Relaxed structures from a DFT study of an interstitial O2 molecule in amorphous InGaZnO4 (cooled at 270 K/ps)

They can include metastable forms and reference structures, such as a clean host or a free molecule. Learned potentials proposed many of the starting structures, and made any amorphous part.

A periodic cell (Ga24In24O98Zn24, charge -2), relaxed in HSE06:
170
Lattice="12.8664 0 0 0 12.8664 0 0 0 12.8664" pbc="T T T"
In 0.808 0.66 0.011
O 0.746 11.384 0.024
In 7.167 0.285 0.105
Zn 2.451 5.593 0.118
O 0.731 6.4 0.111
O 4.09 6.51 0.103
O 6.762 6.797 0.498
O 9.709 6.752 0.716
Zn 9.533 10.7 0.744
Zn 9.023 2.984 0.99
O 11.746 4.502 1.01
Ga 3.119 9.158 1.049
Zn 3.697 12.62 1.048
Zn 8.117 8.027 1.194
Zn 10.709 0.634 1.26
O 5.021 1.156 1.266
O 7.954 11.625 1.282
O 3.804 10.815 1.432
In 3.517 2.663 1.547
Ga 0.21 3.317 1.504
O 5.198 3.985 1.456
O 1.998 4.164 1.484
In 0.065 10.069 1.521
O 12.522 1.49 1.647
O 2.24 0.992 1.717
O 7.841 1.532 1.66
Ga 10.592 5.644 1.895
Zn 5.079 6.412 1.886
O 1.603 8.782 2.054
Zn 6.24 2.386 2.209
O 4.305 8.339 2.238
O 10.899 9.901 2.164
O 9.15 4.501 2.291
Zn 7.883 12.628 2.908
O 10.177 0.081 3.006
O 8.249 8.436 3.094
O 0.366 11.566 3.127
In 4.833 10.272 3.17
In 0.846 0.831 3.287
Ga 2.164 4.643 3.337
O 3.702 5.818 3.267
O 11.14 6.747 3.267
O 0.573 3.378 3.449
O 6.533 6.237 3.404
Zn 11.3 11.474 3.421
Ga 7.809 4.861 3.476
O 5.991 11.89 3.573
O 1.215 6.191 3.699
In 2.681 7.761 3.722
In 10.198 8.618 3.742
O 3.451 3.203 3.791
O 6.627 3.43 3.776
Zn 4.977 4.62 4.132
Ga 6.949 7.857 4.3
O 3.113 10.028 4.424
Ga 12.52 6.654 4.529
O 8.065 0.581 4.668
O 5.653 9.064 4.686
Zn 1.596 11.108 4.654
In 10.118 1.197 4.768
O 12.292 1.165 4.844
O 2.194 0.355 4.863
O 10.644 10.412 4.858
O 10.595 3.201 4.958
Ga 12.5 3.249 5.09
O 0.11 8.376 5.1
Zn 3.517 1.8 5.199
Zn 7.123 2.22 5.192
O 8.409 5.096 5.158
O 12.369 5.15 5.642
In 6.229 12.143 5.574
O 5.51 1.237 5.799
O 3.036 7.625 5.769
O 10.521 7.964 5.767
O 5.562 4.901 6.01
O 7.536 7.545 6.036
Ga 11.712 9.544 6.219
O 7.666 10.857 6.223
Zn 9.459 11.385 6.16
O 1.028 2.699 6.294
Ga 9.529 4.082 6.298
In 4.126 9.34 6.252
O 0.404 11.264 6.262
In 0.748 0.552 6.448
Ga 7.138 5.797 6.541
O 9.954 0.375 6.728
O 8.289 2.744 6.681
Zn 1.377 7.962 6.667
O 4.678 11.365 6.889
O 3.634 2.561 7.022
Ga 9.568 7.187 7.106
Ga 4.516 4.252 7.341
Ga 12.334 5.221 7.497
O 8.77 5.52 7.499
O 10.717 10.684 7.465
O 10.873 3.87 7.601
In 7.359 9.402 7.588
O 12.806 9.111 7.703
O 2.564 9.618 7.805
Ga 8.875 1.459 7.851
In 5.48 1.55 7.875
Ga 1.934 3.163 7.896
O 0.74 6.577 7.915
O 5.437 8.816 7.865
O 2.931 4.778 7.989
Ga 1.012 10.672 8.009
O 1.97 12.41 8.116
O 12.507 1.088 8.216
O 11.021 6.452 8.19
Zn 11.123 12.522 8.237
O 7.32 0.624 8.31
O 6.279 6.075 8.329
O 8.979 8.401 8.279
Ga 3.737 11.721 8.462
O 5.597 3.471 8.623
O 0.354 3.968 8.603
Ga 11.664 2.747 8.893
Ga 5.444 7.509 9.107
Zn 9.802 10.086 9.133
O 4.568 0.348 9.201
O 10.1 1.636 9.223
In 12.209 7.828 9.246
In 2.073 5.986 9.379
O 7.869 10.45 9.431
Ga 6.7 4.689 9.472
Zn 1.027 0.54 9.589
O 2.144 2.2 9.59
In 9.909 5.223 9.632
O 3.727 7.214 9.625
O 8.268 3.847 9.685
Zn 7.446 12.299 9.836
In 2.788 9.034 9.869
O 0.847 10.676 9.943
O 10.649 11.8 9.965
O 3.644 10.84 10.093
O 1.163 7.769 10.321
O 11.009 9.152 10.334
O 11.266 3.782 10.446
O 6.036 8.144 10.758
O 8.86 6.499 10.882
O 11.62 6.486 10.886
Zn 8.112 2.477 11.012
O 5.78 5.242 10.992
O 12.664 0.446 11.072
O 1.808 4.891 11.086
O 8.359 0.53 11.233
In 10.478 0.634 11.195
In 4.44 0.886 11.175
Ga 2.088 3.088 11.19
Zn 7.31 9.621 11.159
O 6.273 11.357 11.153
In 12.058 10.88 11.297
O 6.188 1.941 11.439
Zn 2.238 11.166 11.512
In 12.484 4.848 11.825
In 10.265 7.847 11.807
O 2.739 0.121 12.024
Ga 5.558 6.851 11.951
O 3.655 2.804 12.11
O 5.545 12.111 12.148
Ga 0.844 7.988 12.161
O 2.45 9.084 12.197
O 0.689 2.865 12.424
In 5.67 3.699 12.364
Zn 8.253 5.678 12.498
O 8.705 9.193 12.545
O 7.827 3.827 12.555
O 12.261 9.019 12.617
O 10.237 1.936 12.815
O 10.825 11.926 12.813
